Relaxed point defects in NiMn2 (Immm)

Each is one defect in a periodic cell, named by the atoms that it adds and removes. Nearby atoms may have rearranged, and its site needn't be the most stable one. Unless it was free, the lattice is the bulk crystal's, which may come from another functional.

One Mn vacancy (Mn47Ni24, net moment 4.6 μB), relaxed in r2SCAN:
71
Lattice="-6.1094 -8.7608 0 6.1094 -8.7608 0 6.1094 0 8.7901" pbc="T T T"
Ni -3.067 -11.669 0.018
Ni 0 -11.678 0.003
Ni 3.067 -11.669 0.018
Ni -3.066 -8.761 0.013
Ni 0 -8.761 0.025
Ni 3.066 -8.761 0.013
Ni -3.067 -5.853 0.018
Ni 3.067 -5.853 0.018
Ni 0 -5.843 0.003
Mn -1.523 -13.144 1.419
Mn 1.523 -13.144 1.419
Mn -1.533 -10.219 1.418
Mn 1.533 -10.219 1.418
Mn -1.533 -7.302 1.418
Mn 1.533 -7.302 1.418
Mn -1.523 -4.377 1.419
Mn 1.523 -4.377 1.419
Mn 1.472 -16.105 1.452
Mn 4.637 -10.178 1.452
Mn 4.637 -7.344 1.452
Mn 1.472 -1.417 1.452
Mn 3.043 -14.609 2.971
Mn 0 -11.672 2.979
Mn 3.066 -11.674 2.971
Mn 6.109 -11.687 2.997
Mn -3.042 -8.761 2.988
Mn 0 -8.761 2.984
Mn 3.042 -8.761 2.988
Mn 0 -5.849 2.979
Mn 3.066 -5.848 2.971
Mn 6.109 -5.834 2.997
Mn 3.043 -2.913 2.971
Ni 4.579 -13.154 4.388
Ni 1.53 -13.128 4.388
Ni -1.525 -10.22 4.4
Ni 1.525 -10.22 4.4
Ni 4.575 -10.229 4.373
Ni 7.644 -10.229 4.373
Ni -1.525 -7.302 4.4
Ni 1.525 -7.302 4.4
Ni 4.575 -7.292 4.373
Ni 7.644 -7.292 4.373
Ni 1.53 -4.394 4.388
Ni 4.579 -4.367 4.388
Mn 6.109 -8.761 5.717
Mn 3.041 -14.606 5.799
Mn 0 -11.688 5.817
Mn 3.069 -11.676 5.799
Mn 6.109 -11.672 5.796
Mn 0 -8.761 5.829
Mn 3.076 -8.761 5.796
Mn 9.142 -8.761 5.796
Mn 0 -5.833 5.817
Mn 3.069 -5.845 5.799
Mn 6.109 -5.849 5.796
Mn 3.041 -2.915 5.799
Mn 4.567 -16.057 7.373
Mn 4.575 -13.136 7.38
Mn 7.644 -13.136 7.38
Mn 1.543 -10.226 7.373
Mn 4.593 -10.21 7.375
Mn 7.626 -10.21 7.375
Mn 1.543 -7.296 7.373
Mn 4.593 -7.312 7.375
Mn 7.626 -7.312 7.375
Mn 4.575 -4.386 7.38
Mn 7.644 -4.386 7.38
Mn 4.567 -1.465 7.373
Ni 0 -8.761 8.719
Ni 6.109 -14.605 8.787
Ni 6.109 -2.916 8.787

One Ni vacancy (Mn48Ni23, net moment 0.9 μB), relaxed in r2SCAN:
71
Lattice="-6.1094 -8.7608 0 6.1094 -8.7608 0 6.1094 0 8.7901" pbc="T T T"
Ni 0 -14.528 0
Ni -3.074 -11.671 0
Ni 0 -11.666 0
Ni 3.074 -11.671 0
Ni -3.012 -8.761 0
Ni 0 -8.761 0
Ni 3.012 -8.761 0
Ni -3.074 -5.851 0
Ni 0 -5.855 0
Ni 3.074 -5.851 0
Ni 0 -2.993 0
Mn 1.469 -16.094 1.369
Mn -1.532 -13.133 1.415
Mn 1.532 -13.133 1.415
Mn -1.533 -10.231 1.421
Mn 1.533 -10.231 1.421
Mn 4.64 -10.188 1.369
Mn -1.533 -7.291 1.421
Mn 1.533 -7.291 1.421
Mn 4.64 -7.333 1.369
Mn -1.532 -4.389 1.415
Mn 1.532 -4.389 1.415
Mn 1.469 -1.427 1.369
Mn 3.031 -14.611 2.97
Mn 0 -11.688 2.982
Mn 3.078 -11.671 2.97
Mn 6.109 -11.677 2.983
Mn -3.077 -8.761 2.969
Mn 0 -8.761 2.953
Mn 3.077 -8.761 2.969
Mn 6.109 -8.761 3.03
Mn 3.078 -5.85 2.97
Mn 0 -5.834 2.982
Mn 6.109 -5.845 2.983
Mn 3.031 -2.911 2.97
Ni 1.539 -13.141 4.395
Ni 4.571 -13.141 4.395
Ni -1.533 -10.22 4.368
Ni 1.533 -10.22 4.368
Ni 4.576 -10.22 4.422
Ni 7.643 -10.22 4.422
Ni -1.533 -7.302 4.368
Ni 1.533 -7.302 4.368
Ni 4.576 -7.302 4.422
Ni 7.643 -7.302 4.422
Ni 1.539 -4.38 4.395
Ni 4.571 -4.38 4.395
Mn 3.078 -14.611 5.82
Mn 0 -11.677 5.807
Mn 3.031 -11.671 5.82
Mn 6.109 -11.688 5.809
Mn 0 -8.761 5.76
Mn 3.032 -8.761 5.821
Mn 6.109 -8.761 5.837
Mn 9.187 -8.761 5.821
Mn 3.031 -5.85 5.82
Mn 0 -5.845 5.807
Mn 6.109 -5.834 5.809
Mn 3.078 -2.911 5.82
Mn 4.64 -16.094 7.421
Mn 4.577 -13.133 7.375
Mn 7.641 -13.133 7.375
Mn 1.469 -10.188 7.421
Mn 4.577 -10.231 7.369
Mn 7.642 -10.231 7.369
Mn 1.469 -7.333 7.421
Mn 4.577 -7.291 7.369
Mn 7.642 -7.291 7.369
Mn 4.577 -4.389 7.375
Mn 7.641 -4.389 7.375
Mn 4.64 -1.427 7.421
